Relaxed surfaces of HfLi2Te3 (C2/m)

Miller indices refer to the conventional cell with roughly a = 7.1 Å, b = 12.3 Å, c = 7.3 Å, beta = 108.9°. A slab's termination, or an adsorbate's site, needn't be the most stable one. Unless it was free, the lattice is the bulk crystal's, which may come from another functional.

A (001) slab (8 Hf, 16 Li and 24 Te atoms), relaxed in r2SCAN+rVV10:
48
Lattice="7.1744 0 0 -0.0011 12.4258 0 0 0 28.7516" pbc="T T F"
Li 0.639 5.237 8.222
Li 0.533 0.97 8.287
Li 4.276 11.365 8.266
Te 5.25 1.222 9.203
Te 1.769 7.39 9.235
Te 5.342 9.187 9.248
Te 1.782 3.068 9.268
Te 5.386 5.214 9.273
Te 1.843 11.345 9.282
Hf 6.547 3.199 10.916
Hf 6.621 7.265 10.897
Li 6.506 11.33 10.913
Hf 2.956 1.017 10.984
Li 2.973 5.312 10.959
Hf 3.037 9.245 10.959
Te 0.593 1.099 12.578
Te 4.204 3.05 12.592
Te 0.526 5.185 12.612
Te 0.653 9.262 12.61
Te 4.117 11.401 12.601
Te 4.264 7.327 12.659
Li 5.375 1.061 14.397
Li 1.764 3.075 14.354
Li 5.391 5.141 14.386
Li 1.79 7.298 14.366
Li 5.417 9.364 14.397
Li 1.806 11.378 14.354
Te 6.528 3.177 16.141
Te 2.917 5.112 16.093
Te 6.655 7.255 16.14
Te 3.064 1.038 16.151
Te 2.977 9.389 16.16
Te 6.588 11.341 16.174
Li 0.675 1.109 17.838
Hf 4.144 3.194 17.792
Li 4.208 7.127 17.792
Hf 0.634 9.241 17.836
Hf 4.225 11.423 17.767
Hf 0.56 5.174 17.854
Te 5.338 1.095 19.469
Te 1.839 3.252 19.503
Te 5.412 5.05 19.517
Te 1.795 7.226 19.479
Te 5.399 9.371 19.483
Te 1.931 11.218 19.548
Li 2.905 1.074 20.485
Li 6.542 7.202 20.53
Li 6.648 11.469 20.464

A (001) slab (4 Hf, 8 Li and 12 Te atoms), relaxed in r2SCAN+rVV10 with the first 12 atoms held:
24
Lattice="7.1744 0 0 3.5878 6.2129 0 0 0 26.9951" pbc="T T F"
Hf 4.182 1.04 10.938
Hf 7.77 3.111 10.938
Li 4.183 5.182 10.938
Te 6.534 1.109 12.619
Te 2.95 3.049 12.603
Te 6.647 5.183 12.603
Li 1.808 1.053 14.376
Li 5.377 3.113 14.376
Li 8.947 5.174 14.376
Te 4.108 1.043 16.149
Te 7.804 3.177 16.149
Te 4.22 5.117 16.132
Li 6.602 0.992 8.126
Li 3.014 3.158 8.133
Li 6.52 5.182 8.133
Te 1.818 1.087 9.138
Te 5.407 3.061 9.136
Te 8.912 5.183 9.138
Li 6.571 1.046 17.89
Hf 2.983 3.117 17.917
Hf 6.571 5.188 17.917
Te 1.883 1.045 19.504
Te 5.324 3.206 19.507
Te 8.916 5.105 19.504

A (10-1) slab (8 Hf, 16 Li and 24 Te atoms), relaxed in r2SCAN+rVV10 with the first 24 atoms held:
48
Lattice="8.3725 0 0 0 12.4268 0 0 0 23.9585" pbc="T T F"
Te 8.35 2.134 10.446
Te 8.35 10.293 10.446
Li 2.047 0 10.506
Li 6.233 0 10.506
Hf 2.047 4.142 10.506
Li 6.233 4.122 10.506
Te 0.029 6.213 10.55
Te 4.064 6.213 10.463
Hf 2.047 8.285 10.506
Li 6.233 8.305 10.506
Te 4.116 2.134 10.567
Te 4.116 10.293 10.567
Te 6.111 0 13.409
Te 2.024 4.079 13.391
Te 2.024 8.348 13.391
Te 2.076 0 13.495
Hf 4.093 2.072 13.452
Li 8.28 2.092 13.452
Te 6.163 4.079 13.513
Li 4.093 6.213 13.452
Li 8.28 6.213 13.452
Te 6.163 8.348 13.513
Li 8.28 10.335 13.452
Hf 4.093 10.355 13.452
Te 1.771 0 7.072
Te 6.356 4.027 7.239
Te 6.356 8.4 7.239
Te 6.321 0 7.469
Li 4.258 2.137 7.63
Te 2.044 4.018 7.613
Li 4.525 6.213 7.624
Te 2.044 8.408 7.613
Li 4.258 10.29 7.63
Hf 8.272 2.103 7.723
Li 8.266 6.213 7.669
Hf 8.272 10.323 7.723
Hf 6.24 4.11 16.236
Hf 6.24 8.317 16.236
Li 1.615 0 16.335
Li 6.246 0 16.289
Te 4.096 2.195 16.345
Li 1.882 4.076 16.329
Li 1.882 8.35 16.329
Te 4.096 10.232 16.345
Te 8.191 6.213 16.489
Te 8.157 2.187 16.72
Te 8.157 10.24 16.72
Te 4.369 6.213 16.887

A (131) slab (8 Hf, 16 Li and 24 Te atoms), relaxed in r2SCAN+rVV10 with the first 24 atoms held:
48
Lattice="9.3434 0 0 -3.8405 11.1409 0 0 0 23.9544" pbc="T T F"
Te 5.92 5.092 10.444
Li 1.298 0.517 10.505
Te 4.169 1.408 10.534
Hf 6.886 2.374 10.505
Li 3.146 4.236 10.52
Li -0.623 6.088 10.505
Li 4.952 7.94 10.49
Te -1.545 8.93 10.451
Hf 1.212 9.801 10.505
Te 3.929 10.768 10.476
Te 0.3 3.245 10.559
Te 2.179 7.083 10.566
Li 4.038 1.462 13.435
Te 6.884 2.453 13.396
Hf 0.298 3.324 13.45
Te 3.015 4.29 13.42
Li 5.887 5.18 13.449
Hf 2.132 7.037 13.449
Te 1.165 9.755 13.389
Li 3.966 10.751 13.449
Te 1.265 0.605 13.51
Te -0.585 6.071 13.478
Te 4.889 7.908 13.503
Li -1.609 8.899 13.464
Te -0.874 6.202 7.09
Te 1.357 0.355 7.224
Te 3.249 4.28 7.305
Te 5.062 7.891 7.436
Te 6.96 2.506 7.605
Li 0.555 3.135 7.587
Li 2.053 6.839 7.623
Te 1.165 9.659 7.606
Li 4.172 10.718 7.639
Li 4.022 1.474 7.662
Hf 5.84 5.155 7.726
Hf -1.618 8.923 7.722
Hf 1.344 0.542 16.229
Hf 4.962 7.915 16.232
Te 0.225 3.192 16.349
Li 3.162 4.223 16.293
Li -0.828 6.12 16.316
Te 2.179 7.179 16.348
Li 1.291 10 16.332
Li 6.629 2.563 16.367
Te -1.718 8.947 16.518
Te 3.936 1.418 16.65
Te 5.827 5.342 16.731
Te 4.218 10.636 16.864

A (021) slab (12 Hf, 24 Li and 36 Te atoms), relaxed in r2SCAN+rVV10 with the first 26 atoms held:
72
Lattice="9.3434 0 0 1.828 14.2308 0 0 0 28.8299" pbc="T T F"
Li 8.721 2.496 12.11
Li 9.635 9.612 12.11
Te 2.179 3.377 12.577
Te 3.093 10.493 12.577
Li 4.952 4.188 12.863
Li 5.866 11.304 12.863
Te 7.798 5.106 13.237
Te 8.712 12.222 13.237
Hf 1.212 5.877 13.647
Hf 2.126 12.992 13.647
Te 3.929 6.769 14.02
Te 4.843 13.884 14.02
Li 5.887 0.452 14.415
Li 6.801 7.567 14.415
Te 8.758 1.251 14.81
Te 9.672 8.366 14.81
Hf 2.132 2.142 15.183
Hf 3.046 9.258 15.183
Te 4.889 2.913 15.593
Te 5.803 10.028 15.593
Li 7.735 3.831 15.967
Li 8.649 10.946 15.967
Te 1.165 4.642 16.253
Te 2.079 11.758 16.253
Li 3.966 5.523 16.72
Li 4.88 12.639 16.72
Te 7.05 0.53 7.991
Te 7.929 7.598 8.002
Li 6.286 14.065 7.967
Te 3.254 2.183 8.468
Te 4.148 9.298 8.478
Li 1.339 8.489 8.619
Li 0.458 1.423 8.683
Te 8.565 3.8 9.224
Te 9.435 10.916 9.179
Hf 6.723 9.741 9.327
Hf 5.866 2.732 9.382
Li 2.299 4.424 9.943
Li 3.062 11.432 9.909
Te 5.091 5.345 10.141
Te 5.996 12.452 10.15
Hf 7.812 6.185 10.467
Hf 8.742 13.261 10.492
Te 1.239 6.943 10.975
Li 4.08 8.003 11.039
Te 2.155 14.051 10.962
Li 3.152 0.907 11.14
Te 5.937 1.537 11.81
Te 6.837 8.664 11.811
Te 6.765 6.471 17.019
Te 7.664 13.598 17.02
Li 10.449 14.227 17.69
Li 9.521 7.132 17.791
Te 2.103 1.083 17.868
Te 3.018 8.192 17.855
Hf 4.859 1.873 18.338
Hf 5.789 8.95 18.363
Te 7.605 2.683 18.68
Te 8.51 9.79 18.689
Li 1.195 3.703 18.921
Li 1.959 10.711 18.887
Hf 7.735 12.403 19.447
Hf 6.878 5.393 19.503
Te 5.036 11.334 19.606
Te 4.166 4.219 19.651
Li 3.8 13.712 20.147
Li 2.918 6.646 20.211
Te 9.453 5.837 20.352
Te 10.348 12.952 20.361
Te 4.723 0.374 20.839
Te 5.672 7.537 20.828
Li 7.315 1.07 20.863
